Relaxed structures from a DFT study of these cases:
- tetrakis(dimethylamido)molybdenum adsorbed on a full inhibitor layer of acetylacetone (enol) (bound by Hacac + OH* → C5H7O2* + H2O; 3.6 per nm²) on amorphous Al2O3 with 7.2 OH per nm²
- the reaction [C5H7O2]* + Mo(NMe2)4 → NMe2* + [C5H7O2]Mo(NMe2)3* (Mo(NMe2)4 = tetrakis(dimethylamido)molybdenum) at a full inhibitor layer of acetylacetone (enol) (bound by Hacac + OH* → C5H7O2* + H2O; 3.6 per nm²) on amorphous Al2O3 with 7.2 OH per nm²
- the reaction O-H* + Mo(NMe2)4 → O-Mo(NMe2)3* + HNMe2 (Mo(NMe2)4 = tetrakis(dimethylamido)molybdenum) at a full inhibitor layer of acetylacetone (enol) (bound by Hacac + OH* → C5H7O2* + H2O; 3.6 per nm²) on amorphous Al2O3 with 7.2 OH per nm²
- tetrakis(dimethylamido)molybdenum adsorbed on a full inhibitor layer of acetylacetone (enol) (bound by Hacac + OH* → C5H7O2* + H2O; 3.6 per nm²), less one molecule per cell, on amorphous Al2O3 with 7.2 OH per nm²
- the reaction O-H* + Mo(NMe2)4 → O-Mo(NMe2)3* + HNMe2 (Mo(NMe2)4 = tetrakis(dimethylamido)molybdenum) at a full inhibitor layer of acetylacetone (enol) (bound by Hacac + OH* → C5H7O2* + H2O; 3.6 per nm²), less one molecule per cell, on amorphous Al2O3 with 7.2 OH per nm²
- the reaction [C5H7O2]* + Mo(NMe2)4 → NMe2* + [C5H7O2]Mo(NMe2)3* (Mo(NMe2)4 = tetrakis(dimethylamido)molybdenum) at a full inhibitor layer of acetylacetone (enol) (bound by Hacac + OH* → C5H7O2* + H2O; 3.6 per nm²), less one molecule per cell, on amorphous Al2O3 with 7.2 OH per nm²

They can include metastable forms and reference structures, such as a clean host or a free molecule. Learned potentials proposed many of the starting structures, and made any amorphous part.

A slab (Al36C15H32O64), relaxed in r2SCAN+rVV10 with the first 52 atoms held:
147
Lattice="10.3634 0 0 -0.0736 10.699 0 0 0 30" pbc="T T F"
H 0.559 4.656 6
H 9.607 0.713 6.199
H 5.632 10.403 6.731
O 0.467 5.129 6.829
O 9.748 10.666 6.761
H 9.216 6.821 7.071
O 5.081 10.394 7.52
H 5.85 3.325 7.611
H 1.074 0.032 7.696
O 8.667 6.339 7.703
O 9.895 2.857 7.856
O 7.309 9.059 7.923
O 7.394 1.112 8.008
O 5.21 2.731 8.013
O 2.407 3.369 8.13
Al 9.449 4.684 8.081
Al 1.776 5.05 8.104
O 2.843 6.349 8.106
Al 8.641 10.293 8.097
O 1.708 0.529 8.281
Al 1.059 2.227 8.485
Al 5.694 1.061 8.626
O 7.882 4.029 8.639
O 9.609 8.793 8.656
Al 8.473 2.212 8.85
Al 5.698 9.097 8.78
Al 8.071 7.672 8.858
O 3.776 9.044 9.201
Al 3.864 3.176 9.336
O 0.419 4.942 9.326
O 9.387 0.712 9.424
Al 3.141 7.388 9.432
O 4.031 1.361 9.509
O 6.329 7.542 9.528
Al 2.936 10.63 9.5
O 5.972 10.427 9.972
Al 6.879 4.149 10.114
O 0.801 2.328 10.245
O 5.134 4.168 10.174
Al 10.305 8.272 10.16
O 1.593 7.613 10.329
O 9.011 7.104 10.36
O 7.605 2.534 10.503
O 2.728 4.054 10.619
Al 0.226 0.58 10.739
O 4.096 6.629 10.674
Al 0.954 4.024 10.781
O 1.936 10.629 10.955
O 7.274 5.504 11.122
Al 5.875 6.843 11.183
O 9.971 9.604 11.252
Al 4.009 4.947 11.604
Al 5.883 10.112 11.641
Al 8.887 5.951 11.726
O 10.033 4.54 11.947
Al 8.017 1.816 12.085
Al 2.001 7.261 12.069
O 9.736 1.313 12.211
O 6.408 8.452 12.21
O 2.486 5.642 12.549
O 4.383 10.512 12.51
O 6.848 0.591 12.554
O 5.227 5.982 12.612
O 0.264 7.391 12.61
O 4.505 3.546 12.749
Al 2.545 10.391 12.683
Al 10.093 9.091 12.895
O 2.73 8.531 13.062
O 7.683 3.124 13.2
O 2.294 1.395 13.356
O 8.609 5.935 13.567
O 0.857 10.204 13.55
Al 0.333 1.165 13.735
Al 6.019 3.311 13.749
Al 3.5 2.556 13.825
Al 9.59 4.351 13.795
Al 7.118 8.49 13.901
Al 5.403 0.216 14.029
O 8.875 8.521 14.015
Al 2.289 5.312 14.276
Al 5.159 6.14 14.315
O 0.246 2.889 14.355
Al 9.987 6.991 14.399
O 5.083 1.888 14.474
O 0.57 5.477 14.48
H 1.195 3.226 14.646
O 6.728 10.013 14.742
O 2.604 3.697 14.792
O 6.007 4.679 14.847
O 6.524 7.137 14.838
O 9.313 0.895 14.946
O 3.497 6.542 14.864
Al 2.881 8.31 14.929
O 4.001 9.893 14.936
O 0.988 8.054 15.128
O 8.658 4.144 15.383
Al 7.532 5.578 15.355
H 0.627 8.749 15.697
Al 9.144 2.503 15.788
Al 7.994 0.011 15.928
H 4.133 9.904 15.9
O 9.104 6.593 16.089
O 7.655 1.72 16.484
O 3.062 8.504 16.72
O 9.237 9.781 16.848
H 0.991 4.994 16.876
H 1.286 6.738 16.888
H 1.878 0.831 17.137
O 6.795 5.687 17.087
O 10.217 2.621 17.183
C 9.616 6.098 17.209
H 3.248 7.682 17.176
O 6.647 10.149 17.257
H 7.489 1.933 17.423
H 2.408 2.481 17.423
C 0.724 5.939 17.362
C 1.876 1.64 17.877
H 0.934 8.718 17.872
C 9.226 9.306 18.049
C 0.454 2.025 18.155
C 7.417 5.592 18.18
C 8.819 5.688 18.252
H 0.984 5.86 18.416
C 6.818 9.571 18.369
C 0.194 8.967 18.632
H 4.766 9.069 18.581
H 2.405 1.293 18.763
C 8.079 9.151 18.816
O 7.943 2.352 19.075
H 0.561 9.863 19.142
H 9.304 5.385 19.169
C 5.598 9.387 19.215
H 5.583 5.616 19.255
C 10.242 1.759 19.381
C 6.618 5.312 19.408
H 0.118 8.168 19.369
H 6.648 4.23 19.575
H 5.325 10.358 19.64
C 8.882 1.962 19.788
H 8.169 8.694 19.791
H 5.758 8.68 20.028
H 0.536 1.341 20.134
H 7.043 5.799 20.286
C 8.588 1.632 21.239
H 8.714 0.557 21.399
H 7.564 1.909 21.481
H 9.283 2.14 21.911
